Relaxed structures: P4/mmm TiAlN2(001) [rock salt (100)] on R3m GeTe(11-20)

6 cells of TiAlN2(001) on 2 of GeTe(11-20), with [100] along [2-201]; the film is strained by +3.8% and −2.6% in the plane and −0.1% along its normal. The learned potential PET-MAD placed the film on the substrate, for up to three pairs of terminations. DFT then relaxed up to 6 Å on each side of the interface, with the rest of the substrate held and the rest of the film rigid, and the same atoms of each slab alone.

The strained slab of P4/mmm TiAlN2(001) [rock salt (100)] alone (18 Al, 36 N and 18 Ti atoms), relaxed in r2SCAN+rVV10:
72
Lattice="0.281 6.0019 0 -8.639 0 0 0 0 24" pbc="T T F"
N -5.751 1.284 6.759
N -2.871 1.284 6.759
N 0.008 1.284 6.759
Ti -7.121 2.784 6.802
Ti -4.242 2.784 6.802
Ti -1.362 2.784 6.802
N -5.61 4.285 6.759
N -2.731 4.285 6.759
N 0.149 4.285 6.759
Ti -6.98 5.786 6.802
Ti -4.1 5.786 6.802
Ti -1.22 5.786 6.802
Al -5.751 1.284 8.825
Al -2.871 1.284 8.825
Al 0.009 1.284 8.825
N -7.12 2.784 8.814
N -4.241 2.784 8.814
N -1.361 2.784 8.814
Al -5.61 4.285 8.825
Al -2.731 4.285 8.825
Al 0.149 4.285 8.825
N -6.98 5.785 8.815
N -4.1 5.785 8.814
N -1.221 5.785 8.814
N -5.751 1.284 10.899
N -2.871 1.284 10.899
N 0.009 1.284 10.899
Ti -7.12 2.784 10.903
Ti -4.241 2.784 10.903
Ti -1.361 2.784 10.903
N -5.61 4.285 10.899
N -2.731 4.285 10.899
N 0.149 4.285 10.899
Ti -6.98 5.785 10.903
Ti -4.1 5.785 10.903
Ti -1.221 5.785 10.903
Al -5.751 1.284 12.984
Al -2.871 1.284 12.984
Al 0.009 1.284 12.984
N -7.12 2.784 12.984
N -4.241 2.784 12.984
N -1.361 2.784 12.984
Al -5.61 4.285 12.984
Al -2.73 4.285 12.984
Al 0.149 4.285 12.984
N -6.98 5.785 12.984
N -4.1 5.785 12.984
N -1.22 5.785 12.984
N -5.751 1.284 15.054
N -2.871 1.284 15.054
N 0.009 1.284 15.054
Ti -7.121 2.784 15.061
Ti -4.241 2.784 15.061
Ti -1.361 2.784 15.061
N -5.61 4.285 15.054
N -2.731 4.285 15.054
N 0.149 4.285 15.054
Ti -6.98 5.785 15.061
Ti -4.101 5.785 15.061
Ti -1.221 5.785 15.061
Al -5.751 1.287 17.123
Al -2.871 1.287 17.123
Al 0.008 1.287 17.123
Al -5.611 4.288 17.123
Al -2.731 4.288 17.123
Al 0.149 4.288 17.123
N -7.125 2.783 17.21
N -4.246 2.783 17.21
N -1.366 2.783 17.21
N -6.985 5.784 17.21
N -4.105 5.784 17.21
N -1.225 5.784 17.21

The interface (18 Al, 22 Ge, 36 N, 22 Te and 18 Ti atoms), relaxed in r2SCAN+rVV10:
116
Lattice="0.281 6.0019 0 -8.639 0 0 0 0 48" pbc="T T F"
Te -4.534 2.761 6.997
Te -0.215 2.761 6.997
Ge -4.619 0.068 7.267
Ge -0.3 0.068 7.267
Ge -6.559 2.937 8.877
Ge -2.24 2.937 8.877
Te -6.555 5.783 9.071
Te -2.236 5.783 9.071
Ge -4.406 0.078 11.343
Ge -0.087 0.078 11.343
Te -4.497 2.795 11.264
Te -0.178 2.795 11.264
Ge -6.358 2.988 13.327
Ge -2.038 2.988 13.327
Te -6.506 5.795 13.327
Te -2.186 5.795 13.327
Te -4.487 2.794 15.416
Te -0.167 2.794 15.416
Ge -4.057 5.989 15.416
Ge 0.262 5.989 15.416
Ge -6.358 2.988 17.504
Ge -2.038 2.988 17.504
Te -6.506 5.795 17.504
Te -2.186 5.795 17.504
Te -4.487 2.794 19.592
Te -0.167 2.794 19.592
Ge -4.057 5.989 19.592
Ge 0.262 5.989 19.592
Ge -6.358 2.988 21.681
Ge -2.038 2.988 21.681
Te -6.506 5.795 21.681
Te -2.186 5.795 21.681
Ge -4.478 0.01 23.614
Te -4.517 2.757 23.741
Te -0.139 2.756 23.721
Ge 0.251 5.964 23.777
Ge -6.526 2.92 25.838
Ge -2.248 2.888 25.834
Te -2.23 5.692 25.868
Te -6.604 5.73 25.978
Ge -0.227 6 27.709
Te -4.392 2.669 27.772
Te -0.309 2.67 27.778
Ge -4.076 5.95 27.833
Al -3.492 5.811 30.331
Al -0.841 2.722 30.489
Al -3.708 2.805 30.501
Al -0.654 5.725 30.493
N -2.322 1.276 30.639
N -2.188 4.245 30.631
N -8.063 1.223 30.678
N -5.261 1.213 30.69
Al -6.581 2.743 30.702
N -5.127 4.218 30.695
N -7.92 4.25 30.674
Al -6.419 5.736 30.745
Ti -8.129 1.236 32.727
Ti -5.18 1.238 32.715
Ti -2.342 1.236 32.682
Ti -7.99 4.227 32.726
Ti -5.04 4.249 32.721
Ti -2.201 4.254 32.682
N -6.589 2.736 32.784
N -3.706 2.742 32.767
N -0.831 2.741 32.777
N -6.447 5.739 32.794
N -3.562 5.743 32.816
N -0.69 5.741 32.765
Al -6.586 2.739 34.822
Al -3.703 2.742 34.83
Al -0.841 2.736 34.83
Al -6.447 5.74 34.823
Al -3.561 5.745 34.836
Al -0.698 5.737 34.831
N -8.102 1.236 34.854
N -5.22 1.243 34.856
N -2.337 1.244 34.852
N -7.961 4.24 34.852
N -5.08 4.235 34.857
N -2.197 4.238 34.853
Ti -8.099 1.239 36.939
Ti -5.22 1.239 36.939
Ti -2.34 1.239 36.939
N -6.589 2.739 36.939
N -3.71 2.739 36.939
N -0.83 2.739 36.939
Ti -7.959 4.24 36.939
Ti -5.079 4.24 36.939
Ti -2.2 4.24 36.939
N -6.449 5.74 36.939
N -3.569 5.74 36.939
N -0.689 5.74 36.939
N -8.101 1.239 39.01
N -5.221 1.239 39.01
N -2.341 1.239 39.01
Al -6.588 2.741 39.012
Al -3.708 2.741 39.012
Al -0.829 2.741 39.012
N -7.96 4.24 39.01
N -5.08 4.24 39.01
N -2.201 4.24 39.01
Al -6.447 5.742 39.012
Al -3.568 5.742 39.012
Al -0.688 5.742 39.012
Ti -8.1 1.239 41.012
Ti -5.221 1.239 41.012
Ti -2.341 1.239 41.012
Ti -7.96 4.24 41.012
Ti -5.08 4.24 41.012
Ti -2.201 4.24 41.012
N -6.59 2.741 41.057
N -3.71 2.741 41.057
N -0.83 2.741 41.057
N -6.449 5.742 41.057
N -3.57 5.742 41.057
N -0.69 5.742 41.057

The strained slab of P4/mmm TiAlN2(001) [rock salt (100)] alone (18 Al, 36 N and 18 Ti atoms), relaxed in r2SCAN+rVV10:
72
Lattice="0.281 6.0019 0 -8.639 0 0 0 0 24" pbc="T T F"
N -8.14 1.23 6.754
N -5.26 1.23 6.755
N -2.381 1.229 6.754
N -7.999 4.231 6.754
N -5.12 4.23 6.755
N -2.24 4.231 6.755
Al -6.628 2.732 6.866
Al -3.748 2.732 6.866
Al -0.869 2.732 6.866
Al -6.487 5.732 6.866
Al -3.608 5.733 6.866
Al -0.728 5.732 6.866
Ti -8.139 1.23 8.909
Ti -5.26 1.23 8.909
Ti -2.38 1.23 8.909
N -6.629 2.73 8.908
N -3.749 2.73 8.909
N -0.87 2.73 8.909
Ti -7.999 4.231 8.909
Ti -5.119 4.231 8.909
Ti -2.239 4.231 8.909
N -6.489 5.731 8.909
N -3.609 5.731 8.909
N -0.729 5.731 8.908
N -8.139 1.23 11.003
N -5.259 1.23 11.003
N -2.38 1.23 11.003
Al -6.629 2.73 11
Al -3.749 2.73 11
Al -0.869 2.73 11
N -7.998 4.231 11.003
N -5.119 4.231 11.003
N -2.239 4.231 11.003
Al -6.488 5.731 11
Al -3.609 5.731 11
Al -0.729 5.731 11
Ti -8.139 1.23 13.09
Ti -5.259 1.23 13.09
Ti -2.379 1.23 13.09
N -6.628 2.73 13.09
N -3.749 2.73 13.09
N -0.869 2.73 13.09
Ti -7.998 4.231 13.09
Ti -5.119 4.231 13.09
Ti -2.239 4.231 13.09
N -6.488 5.731 13.09
N -3.608 5.731 13.09
N -0.729 5.731 13.09
N -8.14 1.23 15.162
N -5.26 1.23 15.162
N -2.381 1.23 15.162
Al -6.627 2.732 15.163
Al -3.748 2.732 15.163
Al -0.868 2.732 15.163
N -7.999 4.231 15.162
N -5.12 4.231 15.162
N -2.24 4.231 15.162
Al -6.487 5.733 15.163
Al -3.607 5.733 15.163
Al -0.727 5.733 15.163
Ti -8.14 1.23 17.163
Ti -5.26 1.23 17.163
Ti -2.38 1.23 17.163
N -6.629 2.731 17.209
N -3.749 2.731 17.209
N -0.87 2.731 17.209
Ti -7.999 4.231 17.163
Ti -5.12 4.231 17.163
Ti -2.24 4.231 17.163
N -6.489 5.732 17.209
N -3.609 5.732 17.209
N -0.729 5.732 17.209
